Relaxed surfaces of LaPtTaO6 (P312)

Miller indices refer to the conventional cell with roughly a = 5.3 Å, c = 5.2 Å. A slab's termination, or an adsorbate's site, needn't be the most stable one. Unless it was free, the lattice is the bulk crystal's, which may come from another functional.

A (10-11) slab (3 La, 18 O, 3 Pt and 3 Ta atoms), relaxed in r2SCAN with the first 9 atoms held:
27
Lattice="5.2531 0 0 2.6266 6.945 0 0 0 24.8937" pbc="T T F"
O 1.683 3.029 11.257
O 5.96 5.813 11.433
Pt 5.253 3.969 11.867
O 4.277 2.227 12.182
La 0 0 12.44
O 3.57 4.706 12.711
Ta 2.627 2.976 13.013
O 1.92 1.157 13.417
O 6.23 3.904 13.636
O 4.383 6.101 7.883
O 0.802 1.825 8.195
Pt 0.112 0.06 8.557
O 7.038 5.132 8.725
La 2.585 2.836 9.059
O 3.658 0.735 9.395
Ta 5.411 5.851 9.447
O 4.564 4.141 9.999
O 3.695 6.841 10.228
O 4.233 0.024 14.603
O 3.314 2.851 14.884
Pt 2.583 1.015 15.374
La 5.35 3.964 15.807
O 4.272 6.235 15.869
O 0.904 1.704 16.184
Ta 7.649 6.873 16.297
O 7.131 5.171 16.805
O 3.674 1.017 17.114

A (2-1-12) slab (6 La, 36 O, 6 Pt and 6 Ta atoms), relaxed in r2SCAN with the first 24 atoms held:
54
Lattice="7.4251 0 0 0 9.0987 0 0 0 27.4906" pbc="T T F"
O 1.761 7.446 11.342
O 1.737 1.672 11.365
O 1.57 4.53 11.533
O 3.997 9.08 12.246
O 3.806 2.896 12.436
O 3.829 6.221 12.413
Ta 1.854 3.033 12.817
La 5.567 4.549 12.817
Pt 1.854 6.066 12.817
O 7.328 2.896 13.198
O 7.304 6.221 13.222
O 7.137 9.08 13.389
O 2.138 4.53 14.102
O 1.971 1.672 14.269
O 1.948 7.446 14.292
La 3.709 0 14.673
Pt 7.421 1.516 14.673
Ta 7.421 7.582 14.673
O 5.446 1.672 15.078
O 5.469 7.446 15.055
O 5.279 4.53 15.245
O 0.28 9.08 15.958
O 0.089 2.896 16.149
O 0.113 6.221 16.125
O 5.081 4.579 7.984
O 7.391 2.987 8.445
O 0.013 6.142 8.711
Pt 5.63 6.052 8.972
La 1.765 4.445 9.241
Ta 5.768 3.145 9.316
O 3.678 2.963 9.506
O 3.605 6.214 9.479
O 3.303 9.069 9.702
O 5.642 1.395 10.232
O 5.662 7.414 10.456
O 6.395 4.03 10.75
Pt 3.707 1.497 10.914
Ta 3.694 7.602 10.857
La 7.383 9.028 11.073
La 1.893 4.478 16.417
Ta 5.582 3.053 16.634
Pt 5.568 6.046 16.576
O 2.88 8.579 16.74
O 3.614 2.865 17.035
O 3.633 5.945 17.258
O 5.973 4.52 17.789
O 5.671 1.664 18.012
O 5.598 7.512 17.984
Ta 3.507 7.695 18.175
La 0.085 8.994 18.25
Pt 3.645 1.502 18.519
O 1.837 1.592 18.779
O 1.885 7.536 19.045
O 4.194 0.03 19.506

A (11-22) slab (6 La, 36 O, 6 Pt and 6 Ta atoms), relaxed in r2SCAN:
54
Lattice="7.4251 0 0 0 9.0987 0 0 0 25.4924" pbc="T T F"
O 1.243 0.259 7.704
O 6.089 0.017 7.91
O 5.916 2.824 7.953
O 6.234 6.392 8.189
La 3.587 8.79 8.34
Ta 7.328 1.67 8.409
Pt 0.187 7.841 8.351
O 1.28 2.903 8.471
O 1.983 6.906 8.504
O 4.288 4.553 9.654
O 3.982 1.538 9.798
La 1.785 4.843 9.751
Pt 5.457 2.93 9.95
Ta 5.66 5.938 9.943
O 4.351 7.426 9.981
O 6.897 1.493 10.244
O 7.362 7.1 10.195
O 6.804 4.39 10.367
O 2.368 8.971 11.417
O 2.169 2.889 11.613
Ta 3.484 1.464 11.762
O 2.467 6.034 11.803
O 4.964 2.823 11.882
Pt 3.806 7.552 11.894
O 5.377 6.271 11.965
La 7.28 8.894 12.012
O 4.945 0.083 12.116
O 0.621 4.632 13.376
O 0.19 1.721 13.527
La 5.712 4.345 13.481
Pt 1.761 3.003 13.599
O 0.603 7.373 13.61
O 3.099 1.485 13.69
Ta 2.083 6.013 13.731
O 3.398 7.438 13.879
O 3.199 4.422 14.075
O 6.188 8.939 15.125
O 6.095 6.042 15.248
O 5.63 2.551 15.298
Ta 7.332 1.388 15.55
O 1.216 2.877 15.511
Pt 0.11 7.48 15.543
La 3.782 0.293 15.741
O 1.585 6.088 15.694
O 1.279 0.003 15.839
O 3.584 2.356 16.989
O 4.287 7.452 17.021
Pt 5.38 3.292 17.141
Ta 5.664 6.22 17.084
La 1.98 4.241 17.152
O 6.758 1.842 17.303
O 7.076 7.373 17.54
O 6.903 4.567 17.582
O 4.324 4.809 17.788

A (0001) slab (6 La, 36 O, 6 Pt and 6 Ta atoms), relaxed in r2SCAN with the first 20 atoms held:
54
Lattice="5.2531 0 0 0 9.0987 0 0 0 31.3826" pbc="T T F"
La 0 0 13.068
La 2.627 4.549 13.068
O 1.92 0.019 14.582
O 4.277 1.653 14.582
O 1.683 2.877 14.582
O 4.546 4.568 14.582
O 1.65 6.202 14.582
O 4.31 7.427 14.582
Ta 2.627 1.516 15.691
Pt 0 3.033 15.691
Ta 0 6.066 15.691
Pt 2.627 7.582 15.691
O 3.333 0.019 16.801
O 0.976 1.653 16.801
O 3.57 2.877 16.801
O 0.707 4.568 16.801
O 3.603 6.202 16.801
O 0.943 7.427 16.801
La 0 0 18.315
La 2.627 4.549 18.315
La 0.118 8.81 8.39
O 1.293 6.59 9.114
O 4.07 7.295 9.229
O 2.093 0.097 9.254
O 4.624 4.448 9.316
O 4.467 1.538 9.367
O 1.788 2.802 9.354
Ta 5.148 5.937 10.346
Pt 0.128 2.989 10.443
Pt 2.498 7.592 10.399
Ta 2.76 1.629 10.503
O 3.462 6.13 11.431
O 0.776 4.591 11.49
O 0.783 7.49 11.459
O 3.386 9.063 11.499
O 1.116 1.603 11.572
O 3.706 2.891 11.627
O 1.51 6.152 19.81
O 4.174 7.44 19.755
O 1.85 0.042 19.892
O 1.844 2.941 19.923
O 4.494 4.514 19.883
O 4.418 1.581 19.952
Ta 5.12 6.179 20.879
Pt 2.499 7.538 20.94
Ta 2.732 1.387 21.036
Pt 0.128 3.043 20.984
O 3.413 6.088 22.016
O 0.839 7.351 22.029
O 0.533 4.647 22.128
O 3.256 8.997 22.067
O 3.81 2.746 22.153
O 1.334 2.041 22.269
La 2.509 4.261 22.992
